Relaxed point defects in Lu2Zr11C12 (R-3m)

Each is one defect in a periodic cell, named by the atoms that it adds and removes. Nearby atoms may have rearranged, and its site needn't be the most stable one. Unless it was free, the lattice is the bulk crystal's, which may come from another functional.

One interstitial H atom (C36HLu6Zr33), relaxed in r2SCAN with the lattice free:
76
Lattice="5.0243 2.9013 0.0002 -5.0243 2.9013 0.0002 0 -1.9318 35.6374" pbc="T T T"
Lu -3.356 1.934 1.615
Lu 0.009 1.934 1.615
Lu 3.351 1.947 1.615
C -1.673 0.972 2.858
C 1.678 0.97 2.858
C 0 3.871 2.859
Zr 0.002 0.004 4.301
Zr -1.673 2.905 4.299
Zr 1.676 2.905 4.301
C -3.349 1.937 5.601
C 0.002 1.937 5.601
C 3.351 1.939 5.6
Zr -1.673 0.97 6.994
Zr 1.676 0.971 6.994
Zr 0.002 3.872 6.994
C 0.001 0.004 8.323
C -1.673 2.905 8.323
C 1.676 2.905 8.323
Zr -3.348 1.938 9.695
Zr 0.002 1.938 9.695
Zr 3.351 1.938 9.695
C -1.673 0.971 11.037
C 1.676 0.971 11.037
C 0.001 3.872 11.037
Zr 0.001 0.004 12.4
Zr -1.673 2.905 12.4
Zr 1.676 2.905 12.4
C -3.348 1.938 13.748
C 0.001 1.938 13.748
C 3.351 1.938 13.748
Zr -1.673 0.971 15.107
Zr 1.676 0.971 15.107
Zr 0.001 3.872 15.107
C 0.001 0.004 16.459
C -1.673 2.905 16.459
C 1.676 2.906 16.459
Zr -3.348 1.939 17.815
Zr 0.001 1.939 17.815
Zr 3.351 1.939 17.815
C -1.673 0.972 19.171
C 1.676 0.972 19.171
C 0.001 3.873 19.171
Zr 0.001 0.005 20.523
Zr -1.673 2.906 20.523
Zr 1.676 2.906 20.523
C -3.348 1.939 21.882
C 0.001 1.939 21.882
C 3.351 1.939 21.882
Zr -1.673 0.972 23.23
Zr 1.676 0.972 23.23
Zr 0.001 3.873 23.23
C 0.001 0.005 24.593
C -1.673 2.906 24.593
C 1.676 2.906 24.593
Zr -3.348 1.939 25.935
Zr 0.002 1.939 25.935
Zr 3.351 1.939 25.935
C -1.673 0.972 27.307
C 1.676 0.972 27.307
C 0.001 3.873 27.307
Zr 0.002 0.005 28.636
Zr -1.673 2.907 28.636
Zr 1.676 2.906 28.636
C -3.349 1.94 30.029
C 0.002 1.94 30.029
C 3.351 1.939 30.03
Zr -1.673 0.972 31.331
Zr 1.676 0.972 31.329
Zr 0.002 3.874 31.329
C 0 0.006 32.771
C -1.673 2.905 32.772
C 1.678 2.907 32.772
Lu -3.356 1.944 34.015
Lu 0.009 1.944 34.015
Lu 3.351 1.931 34.015
H -1.673 0.973 35.634
